Relaxed structures: Cs3Rb2AuBiSb

In Cs3Rb2AuBiSb, every Bi atom was replaced by P or As. Each began in the structure of Cs3Rb2AuBiSb, and the atoms and the lattice relaxed within its symmetry.

Cs3Rb2AuBiSb (R3m), relaxed in MS0 (VASP):
{"group": "R3m", "cell": {"a": 6.449, "c": 30.082}, "sites": [["Au", "3a", 0, 0, 0.4979], ["Bi", "3a", 0, 0, 0.5888], ["Cs", "3a", 0, 0, 0.0009], ["Cs", "3a", 0, 0, 0.1384], ["Cs", "3a", 0, 0, 0.8616], ["Rb", "3a", 0, 0, 0.2853], ["Rb", "3a", 0, 0, 0.7166], ["Sb", "3a", 0, 0, 0.4104]]}

Cs3Rb2AuSbP (R3m), relaxed in PBEsol (VASP):
{"group": "R3m", "cell": {"a": 6.126, "c": 28.207}, "sites": [["Au", "3a", 0, 0, 0.4905], ["Cs", "3a", 0, 0, 0.0023], ["Cs", "3a", 0, 0, 0.1394], ["Cs", "3a", 0, 0, 0.8639], ["P", "3a", 0, 0, 0.4074], ["Rb", "3a", 0, 0, 0.2893], ["Rb", "3a", 0, 0, 0.7207], ["Sb", "3a", 0, 0, 0.5865]]}

Cs3Rb2AuSbP (R3m), relaxed in r2SCAN (VASP):
{"group": "R3m", "cell": {"a": 6.225, "c": 28.558}, "sites": [["Au", "3a", 0, 0, 0.4905], ["Cs", "3a", 0, 0, 0.0023], ["Cs", "3a", 0, 0, 0.1402], ["Cs", "3a", 0, 0, 0.8628], ["P", "3a", 0, 0, 0.408], ["Rb", "3a", 0, 0, 0.2898], ["Rb", "3a", 0, 0, 0.7203], ["Sb", "3a", 0, 0, 0.5861]]}

Cs3Rb2AuSbP (R3m), relaxed in MS0 (VASP):
{"group": "R3m", "cell": {"a": 6.261, "c": 28.62}, "sites": [["Au", "3a", 0, 0, 0.5094], ["Cs", "3a", 0, 0, 0.1367], ["Cs", "3a", 0, 0, 0.8598], ["Cs", "3a", 0, 0, 0.9974], ["P", "3a", 0, 0, 0.5918], ["Rb", "3a", 0, 0, 0.2795], ["Rb", "3a", 0, 0, 0.7104], ["Sb", "3a", 0, 0, 0.4151]]}

Cs3Rb2AuSbAs (R3m), relaxed in PBEsol (VASP):
{"group": "R3m", "cell": {"a": 6.162, "c": 28.598}, "sites": [["As", "3a", 0, 0, 0.4079], ["Au", "3a", 0, 0, 0.4942], ["Cs", "3a", 0, 0, 0.0012], ["Cs", "3a", 0, 0, 0.1378], ["Cs", "3a", 0, 0, 0.8637], ["Rb", "3a", 0, 0, 0.2878], ["Rb", "3a", 0, 0, 0.7196], ["Sb", "3a", 0, 0, 0.588]]}

Cs3Rb2AuSbAs (R3m), relaxed in r2SCAN (VASP):
{"group": "R3m", "cell": {"a": 6.258, "c": 28.932}, "sites": [["As", "3a", 0, 0, 0.5917], ["Au", "3a", 0, 0, 0.506], ["Cs", "3a", 0, 0, 0.1375], ["Cs", "3a", 0, 0, 0.8611], ["Cs", "3a", 0, 0, 0.9987], ["Rb", "3a", 0, 0, 0.2808], ["Rb", "3a", 0, 0, 0.7117], ["Sb", "3a", 0, 0, 0.4125]]}

Cs3Rb2AuSbAs (R3m), relaxed in MS0 (VASP):
{"group": "R3m", "cell": {"a": 6.302, "c": 28.985}, "sites": [["As", "3a", 0, 0, 0.409], ["Au", "3a", 0, 0, 0.4939], ["Cs", "3a", 0, 0, 0.0014], ["Cs", "3a", 0, 0, 0.139], ["Cs", "3a", 0, 0, 0.8629], ["Rb", "3a", 0, 0, 0.2882], ["Rb", "3a", 0, 0, 0.7193], ["Sb", "3a", 0, 0, 0.5863]]}
